Relaxed structures: AlAs0.5625P0.4375/In0.5625Al0.0625Ga0.375P on GaAs(001)

Each layer is strained to the substrate's lattice, and an alloy is one quasirandom cell.

A superlattice of the two layers (Al26As15Ga7In15P33), relaxed in r2SCAN:
96
Lattice="7.9917 0 0 0 7.9917 0 0 0 33.6732" pbc="T T T"
Al 4.05 0.015 0.725
Al 7.935 0.005 0.697
Al 4.012 3.977 0.692
Al 7.974 3.989 0.689
As 1.993 0.013 2.067
As 1.999 3.984 2.08
As 5.991 4.002 2.1
P 5.996 7.987 2.084
Al 5.994 1.953 3.43
Al 1.995 1.993 3.489
Al 2.035 6 3.482
Al 5.959 6.039 3.455
P 4.012 6.003 4.824
As 7.978 6.002 4.842
As 4.017 1.99 4.858
As 7.968 1.991 4.864
Al 7.941 4.003 6.249
Al 4.045 4.051 6.198
Al 4.039 7.937 6.208
Al 7.947 7.985 6.26
As 2.011 4.012 7.584
P 5.979 4.013 7.587
As 2.013 7.975 7.583
P 5.978 7.974 7.586
Al 5.95 1.996 8.88
Al 5.993 5.995 8.924
Al 2.045 1.99 8.96
Al 1.997 6.001 9.004
P 4.021 1.989 10.27
As 7.97 1.983 10.286
P 4.019 6 10.262
P 7.967 6.008 10.278
Al 4.009 4.001 11.556
Al 7.981 4.048 11.612
Al 4.045 7.983 11.588
Al 7.943 7.937 11.673
As 2.02 4.021 12.975
As 5.974 4.012 12.988
As 2.036 7.962 12.992
P 5.955 7.967 12.998
Al 2.025 2.001 14.348
Al 5.969 1.956 14.316
Al 2.079 5.985 14.439
Al 5.919 6.026 14.382
As 7.983 1.97 15.658
As 7.972 6.024 15.693
As 4.008 2.076 15.762
P 4.026 5.919 15.816
Al 4.024 4.016 17.243
In 7.968 0.018 17.344
In 7.959 3.983 17.261
In 4.013 7.979 17.31
P 2.101 4.004 18.601
P 5.888 3.917 18.707
P 2.003 7.982 18.813
P 5.982 0.095 18.893
In 2.018 2.069 20.215
Ga 5.969 2.068 20.192
In 2.012 5.919 20.236
In 5.979 5.939 20.235
P 4.109 2.106 21.635
P 7.877 2.115 21.599
P 7.99 5.884 21.745
P 3.996 5.888 21.77
In 4.032 0.041 23.086
In 7.951 0.044 23.085
Ga 4.034 3.955 23.094
Ga 7.952 3.954 23.082
P 1.998 3.884 24.348
P 2.006 0.107 24.549
P 5.994 3.989 24.461
P 5.981 7.989 24.658
Ga 2.013 2.056 25.841
Ga 5.982 2.05 25.854
In 2.021 5.933 25.857
Ga 5.982 5.936 25.863
P 0.003 2.038 27.106
P 3.997 2.124 27.186
P 7.886 5.969 27.222
P 4.113 5.873 27.308
In 4.035 0.043 28.64
In 7.946 0.047 28.646
Al 4.033 3.955 28.694
In 7.958 3.961 28.718
P 1.995 0.002 30.096
P 2.106 3.99 30.056
P 5.989 0.119 30.23
P 5.889 3.87 30.172
In 2.011 2 31.607
Ga 5.977 2.008 31.632
In 2.019 5.987 31.592
In 5.972 5.978 31.581
P 7.895 2.005 33.039
P 4.089 1.988 33.064
P 4.001 6.001 33.143
P 7.986 5.988 33.099
